Relaxed structures: P42/nmc ZrO2(101) on Pna21 MgGeN2(100)

3 cells of ZrO2(101) on 2 of MgGeN2(100), with [10-1] along [010]; the film is strained by +4.3% and −4.3% in the plane and +0.5% along its normal. The learned potential PET-MAD placed the film on the substrate, for up to three pairs of terminations. DFT then relaxed up to 6 Å on each side of the interface, with the rest of the substrate held and the rest of the film rigid, and the same atoms of each slab alone.

The interface (28 Ge, 28 Mg, 56 N, 84 O and 42 Zr atoms), relaxed in r2SCAN+rVV10:
238
Lattice="0 6.5931 0 -10.3235 0 0 0 0 51.84" pbc="T T F"
N -9.832 5.69 6.544
N -4.67 5.69 6.544
Mg -7.842 5.778 6.639
Mg -2.68 5.778 6.639
N -9.634 2.592 6.838
N -4.472 2.592 6.838
Ge -7.901 2.523 7.066
Ge -2.739 2.523 7.066
N -7.032 4.041 7.4
N -1.87 4.041 7.4
Ge -10.307 4.23 7.427
Ge -5.145 4.23 7.427
Mg -5.166 0.777 7.483
Mg -0.004 0.777 7.483
N -7.243 0.938 7.631
N -2.082 0.938 7.631
N -9.85 4.229 9.296
N -4.688 4.229 9.296
Mg -7.743 4.145 9.425
Mg -2.581 4.145 9.425
N -9.638 0.701 9.506
N -4.476 0.701 9.506
Ge -7.796 0.809 9.471
Ge -2.635 0.809 9.471
Ge -5.18 5.75 10.237
Ge -0.018 5.75 10.237
N -7.042 5.895 10.18
N -1.88 5.895 10.18
Mg -5.163 2.481 10.291
Mg -0.001 2.481 10.291
N -7.261 2.346 10.377
N -2.099 2.346 10.377
N -9.835 5.648 12.033
N -4.673 5.648 12.033
Mg -7.743 5.781 12.116
Mg -2.581 5.781 12.116
Ge -7.783 2.467 12.178
Ge -2.621 2.467 12.178
N -9.642 2.59 12.253
N -4.48 2.59 12.253
N -7.061 4.004 12.913
N -1.9 4.004 12.913
Mg -5.162 0.812 13.05
Mg 0 0.812 13.05
Ge -5.202 4.126 12.988
Ge -0.04 4.126 12.988
N -7.254 0.945 13.133
N -2.093 0.945 13.133
N -9.835 4.242 14.779
N -4.673 4.242 14.779
Ge -7.783 0.83 14.923
Ge -2.621 0.83 14.923
Mg -7.743 4.109 14.862
Mg -2.581 4.109 14.862
N -9.642 0.707 14.998
N -4.48 0.707 14.998
Ge -5.202 5.763 15.733
Ge -0.04 5.763 15.733
N -7.061 5.886 15.658
N -1.9 5.886 15.658
Mg -5.162 2.484 15.795
Mg 0 2.484 15.795
N -7.254 2.351 15.878
N -2.093 2.351 15.878
N -9.835 5.648 17.524
N -4.673 5.648 17.524
Mg -7.743 5.781 17.607
Mg -2.581 5.781 17.607
Ge -7.783 2.467 17.669
Ge -2.621 2.467 17.669
N -9.642 2.59 17.744
N -4.48 2.59 17.744
N -7.061 4.004 18.404
N -1.9 4.004 18.404
Mg -5.162 0.812 18.541
Mg 0 0.812 18.541
Ge -5.202 4.126 18.479
Ge -0.04 4.126 18.479
N -7.254 0.945 18.624
N -2.093 0.945 18.624
N -9.836 4.261 20.236
N -4.679 4.216 20.28
N -9.619 0.759 20.442
Ge -7.761 0.849 20.444
Ge -2.617 0.84 20.427
Mg -7.737 4.123 20.365
Mg -2.578 4.114 20.384
N -4.474 0.675 20.478
Ge -0.057 5.815 21.107
Ge -5.18 5.74 21.224
N -7.039 5.898 21.214
N -1.914 5.905 21.172
Mg -5.134 2.428 21.284
Mg -10.322 2.496 21.269
N -7.24 2.379 21.435
N -2.094 2.356 21.414
N -9.822 5.676 22.804
N -4.633 5.566 23.03
Ge -7.808 2.52 23.243
N -9.652 2.695 23.232
Mg -7.792 5.67 23.174
N -4.436 2.337 23.264
Ge -2.523 2.39 23.266
Mg -2.551 5.881 23.255
Ge -0.154 4.238 23.738
Ge -5.101 3.955 23.833
Mg -5.488 0.616 23.994
Mg -9.996 0.779 24.038
N -1.976 4.033 23.977
N -6.927 3.956 24.069
N -7.565 0.938 24.182
N -1.793 1.007 24.255
O -9.855 5.123 25.178
O -4.591 3.838 25.584
O -6.048 6.199 25.837
O -9.791 0.878 26.136
O -3.08 6.087 26.054
Zr -7.802 0.873 26.334
Zr -1.477 0.876 26.338
O -8.168 2.971 26.423
O -1.056 2.989 26.454
Zr -6.427 4.101 26.625
Zr -2.784 4.106 26.634
Zr -9.763 4.13 26.83
Zr -4.607 0.443 27.059
O -6.044 1.917 27.095
O -3.174 1.903 27.177
O -8.019 5.437 27.467
O -1.12 5.413 27.555
O -4.719 5.124 27.783
O -8.086 1.178 28.799
O -1.149 1.182 28.823
O -6.504 3.784 28.79
O -2.804 3.841 28.791
O -9.754 3.772 28.892
O -4.625 0.887 29.142
Zr -6.393 1.93 29.623
Zr -2.849 1.949 29.605
Zr -8.052 5.026 29.636
Zr -1.163 5.044 29.621
Zr -9.778 1.821 29.717
Zr -4.604 5.065 29.791
O -6.388 6.009 30.246
O -2.844 6.021 30.242
O -9.768 6.111 30.159
O -8.05 3.144 30.631
O -4.624 3.157 30.567
O -1.193 3.152 30.612
O -9.78 1.554 31.72
O -6.339 1.554 31.72
O -2.898 1.554 31.72
O -8.059 5.347 32.052
O -4.618 5.347 32.052
O -1.176 5.347 32.052
Zr -9.779 6.274 32.614
Zr -6.338 6.274 32.614
Zr -2.897 6.274 32.614
Zr -8.058 2.865 32.665
Zr -4.617 2.865 32.665
Zr -1.176 2.865 32.665
O -9.779 3.79 33.229
O -6.338 3.79 33.229
O -2.897 3.79 33.229
O -8.059 0.99 33.559
O -4.618 0.99 33.559
O -1.177 0.99 33.559
O -9.78 6.015 34.693
O -6.339 6.015 34.693
O -2.898 6.015 34.693
O -8.059 3.215 35.025
O -4.618 3.215 35.025
O -1.176 3.215 35.025
Zr -8.058 0.733 35.639
Zr -4.617 0.733 35.639
Zr -1.176 0.733 35.639
Zr -9.779 4.142 35.587
Zr -6.338 4.142 35.587
Zr -2.897 4.142 35.587
O -9.779 1.658 36.202
O -6.338 1.658 36.202
O -2.897 1.658 36.202
O -8.059 5.451 36.533
O -4.618 5.451 36.533
O -1.177 5.451 36.533
O -9.78 3.883 37.666
O -6.339 3.883 37.666
O -2.898 3.883 37.666
O -8.059 1.083 37.999
O -4.618 1.083 37.999
O -1.176 1.083 37.999
Zr -9.779 2.01 38.561
Zr -6.338 2.01 38.561
Zr -2.897 2.01 38.561
Zr -8.058 5.194 38.612
Zr -4.617 5.194 38.612
Zr -1.176 5.194 38.612
O -9.779 6.119 39.176
O -6.338 6.119 39.176
O -2.897 6.119 39.176
O -8.059 3.319 39.506
O -4.618 3.319 39.506
O -1.177 3.319 39.506
O -9.78 1.726 40.628
O -6.338 1.726 40.628
O -2.897 1.726 40.628
O -8.058 5.466 40.936
O -4.617 5.466 40.936
O -1.176 5.466 40.936
Zr -9.78 6.42 41.455
Zr -6.338 6.42 41.455
Zr -2.897 6.42 41.455
Zr -8.058 2.936 41.616
Zr -4.617 2.936 41.616
Zr -1.175 2.936 41.616
O -9.778 3.881 42.191
O -6.337 3.881 42.191
O -2.896 3.881 42.191
O -8.057 1.046 42.427
O -4.616 1.046 42.427
O -1.174 1.046 42.427
O -9.778 6.072 43.494
O -6.337 6.072 43.494
O -2.896 6.072 43.494
O -8.057 3.122 43.936
O -4.616 3.122 43.936
O -1.175 3.122 43.936
Zr -9.78 4.276 44.371
Zr -6.338 4.276 44.371
Zr -2.897 4.276 44.371
Zr -8.056 0.707 44.542
Zr -4.615 0.707 44.542
Zr -1.174 0.707 44.542
O -9.776 1.431 45.308
O -6.335 1.431 45.308
O -2.894 1.431 45.308
O -8.056 5.301 45.302
O -4.615 5.301 45.302
O -1.174 5.301 45.302

The strained slab of P42/nmc ZrO2(101) alone (84 O and 42 Zr atoms), relaxed in r2SCAN+rVV10:
126
Lattice="0 6.5931 0 -10.3235 0 0 0 0 33.6" pbc="T T F"
O -8.051 3.464 7.112
O -4.609 3.464 7.112
O -1.168 3.464 7.112
O -9.771 6.183 7.121
O -6.33 6.183 7.121
O -2.889 6.183 7.121
Zr -9.771 4.19 7.873
Zr -6.33 4.19 7.873
Zr -2.889 4.19 7.873
Zr -8.051 0.63 8.042
Zr -4.61 0.63 8.042
Zr -1.169 0.63 8.042
O -9.771 1.781 8.48
O -6.33 1.781 8.48
O -2.889 1.781 8.48
O -8.051 5.411 8.911
O -4.61 5.411 8.911
O -1.168 5.411 8.911
O -9.771 3.849 9.99
O -6.33 3.849 9.99
O -2.889 3.849 9.99
O -8.051 1.002 10.217
O -4.61 1.002 10.217
O -1.169 1.002 10.217
Zr -9.772 1.954 10.799
Zr -6.33 1.954 10.799
Zr -2.889 1.954 10.799
Zr -8.051 5.07 10.953
Zr -4.61 5.07 10.953
Zr -1.169 5.07 10.953
O -9.772 6.025 11.475
O -6.33 6.025 11.475
O -2.889 6.025 11.475
O -8.051 3.161 11.779
O -4.61 3.161 11.779
O -1.169 3.161 11.779
O -9.773 1.567 12.908
O -6.331 1.567 12.908
O -2.89 1.567 12.908
O -8.051 5.36 13.24
O -4.61 5.36 13.24
O -1.169 5.36 13.24
Zr -9.772 6.287 13.802
Zr -6.33 6.287 13.802
Zr -2.889 6.287 13.802
Zr -8.051 2.878 13.854
Zr -4.609 2.878 13.854
Zr -1.168 2.878 13.854
O -9.772 3.803 14.417
O -6.33 3.803 14.417
O -2.889 3.803 14.417
O -8.052 1.004 14.748
O -4.611 1.004 14.748
O -1.169 1.004 14.748
O -9.773 6.028 15.882
O -6.331 6.028 15.882
O -2.89 6.028 15.882
O -8.051 3.228 16.214
O -4.61 3.228 16.214
O -1.169 3.228 16.214
Zr -8.051 0.746 16.827
Zr -4.609 0.746 16.827
Zr -1.168 0.746 16.827
Zr -9.772 4.155 16.776
Zr -6.33 4.155 16.776
Zr -2.889 4.155 16.776
O -9.772 1.671 17.391
O -6.33 1.671 17.391
O -2.889 1.671 17.391
O -8.052 5.465 17.721
O -4.611 5.465 17.721
O -1.169 5.465 17.721
O -9.773 3.896 18.855
O -6.331 3.896 18.855
O -2.89 3.896 18.855
O -8.051 1.096 19.187
O -4.61 1.096 19.187
O -1.169 1.096 19.187
Zr -9.772 2.023 19.749
Zr -6.33 2.023 19.749
Zr -2.889 2.023 19.749
Zr -8.051 5.207 19.801
Zr -4.609 5.207 19.801
Zr -1.168 5.207 19.801
O -9.772 6.132 20.364
O -6.33 6.132 20.364
O -2.889 6.132 20.364
O -8.052 3.332 20.695
O -4.611 3.332 20.695
O -1.169 3.332 20.695
O -9.772 1.739 21.817
O -6.331 1.739 21.817
O -2.889 1.739 21.817
O -8.05 5.479 22.125
O -4.609 5.479 22.125
O -1.168 5.479 22.125
Zr -9.772 6.433 22.644
Zr -6.33 6.433 22.644
Zr -2.889 6.433 22.644
Zr -8.05 2.949 22.805
Zr -4.609 2.949 22.805
Zr -1.168 2.949 22.805
O -9.77 3.894 23.379
O -6.329 3.894 23.379
O -2.888 3.894 23.379
O -8.049 1.06 23.615
O -4.608 1.06 23.615
O -1.167 1.06 23.615
O -9.77 6.085 24.683
O -6.329 6.085 24.683
O -2.888 6.085 24.683
O -8.05 3.136 25.125
O -4.608 3.136 25.125
O -1.167 3.136 25.125
Zr -9.772 4.289 25.559
Zr -6.331 4.289 25.559
Zr -2.889 4.289 25.559
Zr -8.049 0.72 25.73
Zr -4.607 0.72 25.73
Zr -1.166 0.72 25.73
O -9.768 1.445 26.496
O -6.327 1.445 26.496
O -2.886 1.445 26.496
O -8.048 5.314 26.49
O -4.607 5.314 26.49
O -1.166 5.314 26.49
